Relaxed structures from a DFT study of interstitial H near the interface of amorphous HfO2 on amorphous InGa3Zn2O8

They can include metastable forms and reference structures, such as a clean host or a free molecule. Learned potentials proposed many of the starting structures, and made any amorphous part.

A periodic cell (Ga60HHf80In20O320Zn40, charge +1), relaxed in HSE06:
521
Lattice="11 11 0 -11 11 0 0 0 25.96" pbc="T T T"
O 6.219 8.429 0.025
O -4.757 8.476 0.013
Ga 0.845 4.858 0.151
Ga 0.852 15.854 0.166
O 0.635 1.35 0.398
O 0.654 12.358 0.409
Ga -9.209 9.372 0.567
Ga 1.755 9.404 0.568
O 4.484 5.769 0.734
O -6.714 10.99 0.663
O 4.24 10.993 0.666
O 4.502 16.758 0.731
O -0.705 5.905 0.896
O 0.266 8.289 0.906
O -7.576 8.464 0.908
O 3.364 8.469 0.883
O -0.732 16.851 0.926
O 0.452 19.125 0.856
Zn -6.237 12.877 1.035
Zn 4.766 12.892 1
In -1.248 2.449 1.11
In -1.23 13.431 1.119
O -3.165 9.931 1.256
O 7.719 9.965 1.285
O 1.796 5.557 1.626
O 1.817 16.523 1.647
O -3.833 5.855 1.707
Zn -3.663 11.825 1.71
Zn 7.303 11.852 1.691
O -3.831 16.855 1.701
Zn -3.934 7.959 1.775
Zn 7.06 7.976 1.777
In 9.783 9.798 1.825
In -1.169 9.764 1.914
O -9.948 10.385 1.96
O 1.092 10.422 1.989
Ga -6.504 9.771 2.087
Ga 4.48 9.782 2.091
Ga -9.601 12.298 2.149
O -4.775 13.621 2.142
O 6.222 13.626 2.14
Zn -5.31 15.583 2.074
Zn 5.693 15.576 2.079
Ga 0.462 6.799 2.243
Ga 1.423 12.318 2.168
O -7.854 13.031 2.202
O 3.167 13.048 2.208
Ga 0.501 17.781 2.253
O -2.006 18.776 2.348
O 0.591 3.039 2.394
In 3.436 6.77 2.445
O -2.036 7.744 2.426
O 0.593 14.037 2.413
O -2.102 3.748 2.548
O -1.646 11.847 2.48
O 9.349 11.861 2.468
O -2.099 14.732 2.537
Ga -2.116 16.623 2.531
In 3.457 17.77 2.451
Ga -2.146 5.637 2.592
Zn 2.597 3.856 2.693
Zn 2.616 14.865 2.708
O 5.186 8.084 2.839
O -5.783 8.076 2.853
O -5.185 11.028 2.943
O 5.774 11.057 2.961
O 1.691 7.878 3.088
O 1.719 18.857 3.128
O 4.205 4.915 3.356
O 4.224 15.926 3.371
O -0.419 5.793 3.526
O -7.641 10.166 3.485
O 3.367 10.166 3.511
O -0.412 16.802 3.535
Zn -3.455 13.893 3.611
Zn 7.549 13.883 3.621
Ga -9.485 9.659 3.731
Zn -6.963 12.005 3.719
Zn 4.062 12.019 3.724
Ga 1.54 9.671 3.751
Ga 0.144 4.074 3.889
Ga 0.157 15.085 3.902
O -0.727 9.64 4.018
O -0.721 20.637 3.967
O -9.832 11.753 4.088
O 1.171 11.762 4.113
O -2.815 17.045 4.298
O -2.81 6.027 4.359
Ga -4.264 10.646 4.469
Ga 6.736 10.649 4.453
In -0.916 11.798 4.527
In 10.079 11.782 4.505
In -1.971 18.959 4.492
O 1.878 4.295 4.555
In -1.993 7.959 4.551
O 1.892 15.303 4.568
Ga -5.587 7.869 4.716
Ga 5.415 7.881 4.697
O -3.939 8.88 4.705
O 7.069 8.88 4.655
O 3.447 6.908 4.86
O -2.981 11.95 4.947
O 8.017 11.954 4.937
O 3.468 17.914 4.877
O -0.762 2.96 5.034
O -0.759 13.972 5.04
O -4.404 14.572 5.088
O 6.594 14.557 5.101
Ga 3.447 5.062 5.151
Ga 3.462 16.068 5.167
O -7.328 12.968 5.281
O 3.678 12.972 5.289
Ga -3.808 5.178 5.593
O 1.599 9.281 5.587
Ga -3.795 16.198 5.552
O 1.596 20.294 5.579
O -5.122 6.432 5.725
O 5.879 6.44 5.699
O -5.157 11.245 5.957
O 5.855 11.232 5.958
In -9.106 12.254 6.028
In 1.903 12.265 6.041
Ga 2.753 8.016 6.134
Ga 2.749 19.029 6.132
Zn -5.942 13.913 6.169
Zn 5.058 13.906 6.188
O -6.442 8.693 6.341
O 4.56 8.687 6.33
O -1.288 18.904 6.446
O -1.279 7.902 6.482
O -0.204 0.325 6.559
O -0.199 11.329 6.575
Zn 0.01 9.322 6.702
Zn 0.001 20.319 6.688
Ga -0.567 3.398 6.804
O 4.062 4.54 6.824
Ga -3.574 12.097 6.76
Ga 7.433 12.093 6.757
Ga -0.565 14.408 6.809
O 4.068 15.537 6.839
Ga -6.272 10.38 7.104
Ga 4.731 10.373 7.1
O 1.039 2.644 7.319
O -0.474 5.143 7.291
O -3.071 5.181 7.303
O 1.041 13.654 7.326
O -3.066 16.191 7.27
O -0.47 16.154 7.286
Zn -5.354 7.239 7.421
Zn 5.653 7.228 7.406
O -7.986 11.002 7.382
O 3.019 10.999 7.385
O -1.921 2.325 7.576
Ga -1.887 6.605 7.636
O -4.69 13.322 7.568
O -1.921 13.335 7.575
O 6.316 13.311 7.577
Ga -1.886 17.615 7.615
O 2.041 7.415 7.709
O 2.041 18.424 7.709
O -2.706 10.766 7.782
O 8.297 10.759 7.779
O -3.605 7.647 8.226
O 7.395 7.647 8.222
Ga 9.899 11.647 8.196
Ga -1.106 11.659 8.198
Zn 0.917 5.887 8.277
Zn 0.918 16.895 8.278
O -5.226 10.399 8.592
O 5.773 10.393 8.592
In -3.319 3.596 8.695
O 0.415 9.795 8.668
In -3.323 14.611 8.676
O 0.403 20.803 8.66
Ga 4.201 4.671 8.764
Ga -3.561 9.414 8.846
Ga 7.439 9.413 8.847
Ga 4.204 15.669 8.778
O -6.461 6.657 8.897
O 4.54 6.658 8.883
Ga -8.806 10.34 8.9
Ga 2.199 10.339 8.904
Zn 1.769 2.66 9.025
Zn 1.773 13.662 9.03
O -7.235 13.878 9.146
O -0.805 6.887 9.221
Zn -5.532 12.537 9.18
Zn 5.473 12.521 9.183
O 3.767 13.873 9.151
O -0.808 17.897 9.209
Ga 2.846 7.387 9.445
Ga 2.845 18.391 9.447
O 2.368 5.459 9.594
O -7.549 9.179 9.579
O 3.453 9.173 9.58
O -4.996 15.639 9.553
O 6.004 15.633 9.569
O 2.365 16.462 9.596
Ga -0.278 8.684 10.013
O -9.053 11.78 9.969
O 1.952 11.78 9.974
O -1.1 11.993 10.028
O 9.899 11.99 10.029
Ga -0.282 19.689 10.009
O -2.056 9.321 10.117
O 8.94 9.322 10.118
O -3.829 13.063 10.091
O 7.17 13.053 10.107
In -4.682 6.638 10.193
In 6.318 6.641 10.184
O -2.139 15.162 10.439
O -2.139 4.154 10.458
O -4.582 8.832 10.47
O 6.419 8.832 10.474
O 1.338 7.821 10.602
O 1.334 18.828 10.598
Ga -1.45 5.862 10.689
Ga -6.142 9.883 10.673
Ga 4.856 9.876 10.678
Ga -1.449 16.867 10.676
O 1.12 3.15 10.765
O -6.176 11.701 10.766
O 4.824 11.693 10.77
O 1.12 14.151 10.767
Ga -2.697 11.943 11.004
Ga 8.309 11.935 11.015
Zn -10.52 11.447 11.133
Zn 0.479 11.448 11.13
O -2.858 6.858 11.167
In -7.686 12.997 11.197
In 3.321 12.997 11.2
O -2.859 17.858 11.164
Ga 1.843 4.809 11.401
Ga 1.844 15.811 11.404
Zn -3.743 14.481 11.569
Zn 7.252 14.474 11.584
O 3.53 4.015 11.696
O -0.027 5.323 11.698
Ga -3.055 8.814 11.664
Ga 7.947 8.808 11.67
O 3.535 15.018 11.693
O -0.03 16.325 11.693
O 0.094 9.597 11.843
O 0.088 20.598 11.845
O -5.903 6.661 11.879
O 5.096 6.66 11.869
In -0.709 3.142 12.043
In -0.708 14.144 12.036
O -3.32 10.694 12.193
O 7.695 10.686 12.207
O -6.479 9.366 12.385
O 4.514 9.359 12.387
Ga 4.732 5.045 12.527
Ga 1.142 8.031 12.49
O -2.616 13.1 12.493
O 8.378 13.095 12.507
Ga 4.733 16.046 12.533
Ga 1.137 19.035 12.488
O 0.006 1.289 12.826
O 2.11 6.317 12.819
O 0.018 12.293 12.827
O 2.107 17.322 12.815
O -8.17 11.952 12.919
O 2.847 11.966 12.935
O -4.777 15.095 12.983
O 6.225 15.101 12.998
Zn 5.696 8.05 13.184
Zn -5.301 8.056 13.185
O 1.28 3.72 13.348
O 1.289 14.731 13.342
O -0.399 7.408 13.413
O 7.6 8.246 13.359
O -3.398 8.257 13.354
O -0.404 18.41 13.411
Zn -0.597 10.413 13.459
Zn 10.392 10.41 13.463
Zn -7.548 10.221 13.62
Zn 3.456 10.222 13.626
O -1.29 4.197 13.818
O -1.283 15.193 13.815
Hf 0.255 5.518 13.873
Hf 0.254 16.524 13.869
Hf 1.588 1.944 14.1
O 2.114 8.611 14.054
Hf -3.575 11.795 14.077
Hf 7.431 11.799 14.09
Hf 1.593 12.959 14.1
O 2.114 19.611 14.053
O 4.302 5.235 14.371
O 4.295 16.234 14.376
Zn -2.066 7.489 14.511
Zn -2.076 18.471 14.518
Hf 3.187 6.919 14.702
O -2.067 10.676 14.709
O 8.931 10.672 14.729
O -5.254 13.01 14.722
O 5.748 13.018 14.732
Hf 3.185 17.922 14.702
O -6.067 7.925 14.969
O 4.93 7.929 14.966
O -10.471 10.757 15.06
O 0.526 10.758 15.063
Hf -5.272 15 15.05
Hf 5.723 15.006 15.063
O -4.86 10.604 15.272
O 6.13 10.608 15.27
O -2.507 13.123 15.324
O 8.499 13.123 15.339
O 1.667 5.679 15.362
O 1.666 16.683 15.359
O -7.699 10.577 15.521
O 3.296 10.58 15.526
O -7.936 13.438 15.497
O 3.057 13.452 15.512
O -3.682 5.04 15.62
O -0.915 5.936 15.623
O -3.676 16.035 15.599
O -0.917 16.934 15.619
O 0.447 2.151 15.77
Hf -1.868 4.084 15.811
O 0.444 13.159 15.769
Hf -1.866 15.079 15.805
O -3.019 7.901 16.141
Hf -1.045 11.834 16.086
Hf 9.961 11.829 16.104
Hf -6.378 11.96 16.116
Hf 4.614 11.966 16.116
Hf -9.417 9.441 16.153
Hf 1.584 9.44 16.151
O -3.034 18.874 16.154
Hf -4.821 8.84 16.418
Hf 6.176 8.846 16.418
O 2.723 7.669 16.595
O 2.725 18.668 16.599
O 0.008 8.093 16.727
O 0.009 19.088 16.718
O -5.581 14.947 17.045
Hf 1.849 2.964 17.148
O -0.037 4.086 17.052
Hf 0.681 6.177 17.073
O 5.411 14.945 17.06
O -0.034 15.097 17.055
Hf 0.682 17.18 17.071
Hf 1.839 13.963 17.162
O -0.902 10.373 17.491
O 10.114 10.359 17.496
O -5.494 7.172 17.563
O 5.495 7.175 17.552
O -5.022 12.205 17.613
O 5.951 12.194 17.618
O -2.547 4.244 17.735
Hf -1.858 8.475 17.741
O -2.548 15.273 17.726
Hf -1.858 19.474 17.739
Hf -4.148 5.585 17.82
Hf -4.149 16.606 17.806
O -1.455 1.804 17.886
O -6.053 9.71 17.898
O -3.512 9.659 17.911
O 4.946 9.698 17.907
O 7.494 9.674 17.896
O -8.831 10.068 17.897
O 2.157 10.065 17.901
O -1.451 12.842 17.86
O -7.478 12.854 17.883
O 3.496 12.85 17.898
O 2.184 4.808 18
O 2.181 15.812 18.009
Hf -7.299 8.07 18.429
Hf 3.697 8.061 18.426
O 1.08 1.756 18.559
O 1.051 12.733 18.573
O -2.737 6.812 18.666
O -2.755 17.833 18.693
Hf -5.709 13.824 18.803
Hf 5.277 13.813 18.812
Hf -0.927 3.611 18.901
O -0.232 5.732 18.913
Hf -0.941 14.65 18.9
O -0.238 16.755 18.914
O 1.668 7.485 18.985
O 1.678 18.504 18.999
Hf -4.577 10.928 19.192
Hf 6.41 10.913 19.204
Hf -0.873 11.438 19.216
Hf 10.077 11.384 19.252
Hf -8.308 11.479 19.306
Hf 2.688 11.463 19.322
O -4.902 15.743 19.434
O 6.122 15.715 19.462
O -0.858 19.423 19.548
O -0.878 8.411 19.57
O 3.847 6.425 19.655
O 3.855 17.429 19.666
O -4.074 13.092 19.82
O 6.915 13.069 19.804
Hf 1.793 5.59 19.903
Hf 1.794 16.617 19.913
O -6.351 11.916 19.98
O 4.633 11.92 19.99
O -7.711 9.405 20.087
O 3.282 9.397 20.087
O -2.596 10.805 20.078
O 8.358 10.783 20.108
O 0.785 10.749 20.191
O -10.209 10.769 20.176
O 0.752 3.867 20.318
O -2.106 4.49 20.302
O 0.751 14.891 20.311
O -2.123 15.515 20.294
O -1.098 2.042 20.443
Hf -1.527 6.468 20.438
O -1.107 13.072 20.449
O -6.794 14.423 20.436
O 4.2 14.437 20.448
Hf -1.538 17.499 20.448
Hf 0.974 8.733 20.495
Hf 0.971 19.758 20.508
O -4.826 9.73 20.901
O 6.136 9.73 20.913
O -8.609 12.57 21.13
O 2.377 12.577 21.131
Hf 4.747 5.314 21.167
Hf 4.738 16.325 21.193
O 0.418 6.752 21.265
O -2.974 7.638 21.277
Hf -3.405 14.268 21.29
Hf 7.559 14.278 21.266
O 0.409 17.783 21.275
O -2.933 18.676 21.344
Hf 0.585 2.248 21.511
Hf 0.588 13.288 21.512
O 2.679 5.561 21.726
Hf -2.862 9.568 21.689
O 2.664 16.6 21.745
Hf 8.088 9.625 21.799
Hf 4.379 9.039 21.863
Hf -6.618 9.054 21.855
O -0.741 20.466 21.928
O -4.37 4.926 22.011
O -5.698 7.197 22.023
O 5.281 7.172 22.009
O -0.693 9.381 21.988
Hf -6.779 13 21.997
Hf 4.212 13.004 22.002
O -4.367 15.908 21.992
O 2.282 8.412 22.121
O 2.292 19.437 22.139
O -1.875 5.75 22.522
O -6.736 10.962 22.529
O 4.249 10.958 22.529
O -4.769 13.165 22.541
O 6.212 13.152 22.513
O -1.883 16.702 22.521
O -2.318 2.793 22.89
O -2.275 13.72 22.921
O -6.758 14.956 22.909
O 4.232 14.973 22.911
Hf -3.768 6.696 22.959
Hf 1.65 6.725 23.048
Hf -3.785 17.686 22.961
O 0.488 3.435 23.112
H -2.133 11.908 23.06
O 0.501 14.463 23.117
Hf 1.629 17.772 23.069
O 0.43 0.919 23.236
O 0.411 11.951 23.228
O -2.302 10.975 23.302
O -3.713 8.807 23.429
O 7.107 8.738 23.453
O 8.651 10.742 23.482
Hf -0.141 10.078 23.741
Hf -0.353 21.143 23.729
Hf -1.318 4.315 23.804
Hf -1.308 15.317 23.823
O -6.717 8.924 24.008
O 4.218 8.922 24.016
O -7.831 12.701 24.021
O 3.168 12.698 24.022
O 0.346 19.21 23.975
O 0.515 8.179 24.062
O 3.093 6.337 24.401
Hf 7.094 13.23 24.407
O 3.094 17.372 24.413
O 0.273 5.773 24.455
O -5.212 6 24.479
O 5.769 5.981 24.476
Hf -3.981 13.266 24.463
O 0.286 16.785 24.491
Hf -7.074 10.856 24.563
Hf 3.947 10.861 24.558
Hf 1.274 2.159 24.671
O -4.917 11.334 24.707
O 6.07 11.321 24.716
Hf 1.278 13.167 24.674
Hf 4.116 4.499 24.776
O -2.598 6.745 24.771
Hf 4.135 15.497 24.787
O -2.596 17.762 24.762
O 1.863 10.328 24.941
O -2.981 3.991 24.966
O -9.065 10.307 24.974
O -2.995 15.008 24.956
Hf 7.487 9.929 25.124
Hf -3.511 9.955 25.141
O -1.436 9.431 25.203
Hf -0.818 7.358 25.34
Hf -6.391 7.466 25.365
Hf 4.596 7.464 25.368
O 5.416 14.024 25.411
Hf -0.819 18.362 25.384
O -0.346 3.499 25.517
O 2.307 3.825 25.455
O -5.614 14.033 25.454
O -0.339 14.489 25.524
O 2.319 14.828 25.456
O -1.404 20.429 25.482
Zn -3.766 5.511 25.802
Zn -3.775 16.544 25.794
O -2.797 12.346 25.881
O 8.212 12.365 25.892
